Relaxed point defects in Fe2Zn (Cmcm)

Each is one defect in a periodic cell, named by the atoms that it adds and removes. Nearby atoms may have rearranged, and its site needn't be the most stable one. Unless it was free, the lattice is the bulk crystal's, which may come from another functional.

One Fe vacancy (Fe39Zn20, net moment 100.9 μB), relaxed in r2SCAN:
59
Lattice="-7.6951 -5.903 0 -15.3901 0 0 -9.2341 0 -8.1303" pbc="T T T"
Fe -29.181 -4.892 -7.112
Fe -26.149 -4.863 -7.118
Fe -23.1 -4.863 -7.11
Fe -20.067 -4.892 -7.116
Fe -18.42 -3.056 -7.113
Fe -15.438 -3.056 -7.115
Fe -24.624 -2.971 -7.114
Fe -21.561 -2.985 -7.111
Fe -12.297 -2.985 -7.117
Zn -19.97 -1.032 -7.115
Zn -16.929 -1.028 -7.114
Zn -13.889 -1.032 -7.113
Zn -23.149 -0.932 -7.111
Zn -10.709 -0.932 -7.117
Zn -18.404 -4.892 -5.171
Zn -15.472 -4.893 -5.189
Zn -24.622 -4.878 -5.061
Zn -21.563 -4.878 -5.065
Zn -12.283 -4.879 -5.068
Fe -23.084 -2.886 -5.072
Fe -19.983 -2.903 -5.098
Fe -16.934 -2.872 -5.062
Fe -13.872 -2.909 -5.107
Fe -10.775 -2.889 -5.069
Fe -9.241 -1.075 -5.055
Fe -21.555 -0.998 -5.11
Fe -18.465 -1.019 -5.072
Fe -15.393 -1.023 -5.072
Fe -12.296 -1.004 -5.113
Fe -16.931 -4.889 -3.089
Fe -13.872 -4.892 -3.097
Fe -15.391 -3.022 -3.069
Zn -13.831 -1.035 -3.063
Zn -7.69 -1.029 -3.055
Fe -23.083 -4.889 -3.008
Fe -20.007 -4.891 -3.049
Fe -10.752 -4.892 -3.001
Fe -21.541 -3.021 -3.05
Fe -18.473 -3.021 -3.048
Fe -12.312 -3.034 -3.049
Fe -9.233 -3.022 -3.029
Zn -20.007 -1.025 -3.049
Zn -16.934 -1.029 -3.043
Zn -10.793 -1.035 -3.035
Zn -18.451 -4.878 -1.033
Zn -15.392 -4.878 -1.037
Zn -12.341 -4.879 -1.03
Fe -20.032 -2.903 -0.999
Fe -16.931 -2.886 -1.026
Fe -13.849 -2.889 -1.029
Fe -10.752 -2.909 -0.991
Fe -7.69 -2.872 -1.036
Fe -15.383 -1.075 -1.043
Fe -12.328 -1.004 -0.985
Fe -9.231 -1.023 -1.026
Fe -6.159 -1.019 -1.025
Fe -3.069 -0.998 -0.988
Zn -21.611 -4.892 -0.926
Zn -9.152 -4.893 -0.908

One Zn vacancy (Fe40Zn19, net moment 103.7 μB), relaxed in r2SCAN:
59
Lattice="-7.6951 -5.903 0 -15.3901 0 0 -9.2341 0 -8.1303" pbc="T T T"
Fe -29.312 -4.894 -7.125
Fe -23.033 -4.869 -7.117
Fe -19.986 -4.857 -7.125
Fe -16.944 -4.879 -7.116
Fe -24.684 -3.063 -7.12
Fe -12.281 -3.051 -7.118
Fe -21.505 -2.962 -7.127
Fe -15.447 -2.965 -7.117
Fe -18.421 -2.944 -7.126
Zn -23.133 -1.04 -7.119
Zn -13.847 -1.02 -7.117
Zn -10.779 -1.03 -7.118
Zn -19.881 -0.896 -7.132
Fe -16.983 -0.899 -7.12
Zn -27.638 -4.892 -5.179
Zn -24.723 -4.89 -5.217
Zn -21.518 -4.881 -5.078
Zn -18.467 -4.886 -5.066
Zn -15.403 -4.888 -5.072
Fe -23.1 -2.907 -5.122
Fe -19.993 -2.891 -5.092
Fe -16.93 -2.901 -5.067
Fe -13.841 -2.903 -5.113
Fe -10.786 -2.866 -5.066
Fe -18.449 -1.067 -5.059
Fe -21.512 -1.01 -5.146
Fe -15.447 -1 -5.136
Fe -12.317 -1.018 -5.082
Fe -9.242 -1.024 -5.075
Fe -23.116 -4.876 -3.112
Fe -13.852 -4.87 -3.054
Fe -10.779 -4.871 -3.091
Fe -21.54 -3.037 -3.069
Fe -12.321 -3.006 -3.054
Fe -9.234 -3.011 -3.087
Zn -13.868 -1.014 -3.067
Zn -7.658 -1.027 -3.092
Fe -19.987 -4.892 -3.009
Fe -16.922 -4.876 -3.017
Fe -18.477 -3.016 -3.025
Fe -15.389 -3.017 -3.044
Zn -20.038 -1.023 -3.039
Zn -16.929 -1.021 -3.044
Zn -10.774 -1.019 -3.038
Fe -7.69 -2.901 -1.051
Fe -9.188 -1.064 -1.056
Zn -21.578 -4.887 -1.043
Zn -12.299 -4.873 -1.036
Zn -9.236 -4.883 -1.044
Fe -20.001 -2.912 -0.985
Fe -16.934 -2.865 -1.037
Fe -13.874 -2.9 -1.003
Fe -10.758 -2.882 -1.024
Fe -15.396 -1.021 -1.027
Fe -12.301 -1.001 -0.984
Fe -6.212 -1.004 -0.971
Fe -3.09 -1.019 -1.022
Zn -18.385 -4.896 -0.917
Zn -15.465 -4.887 -0.911
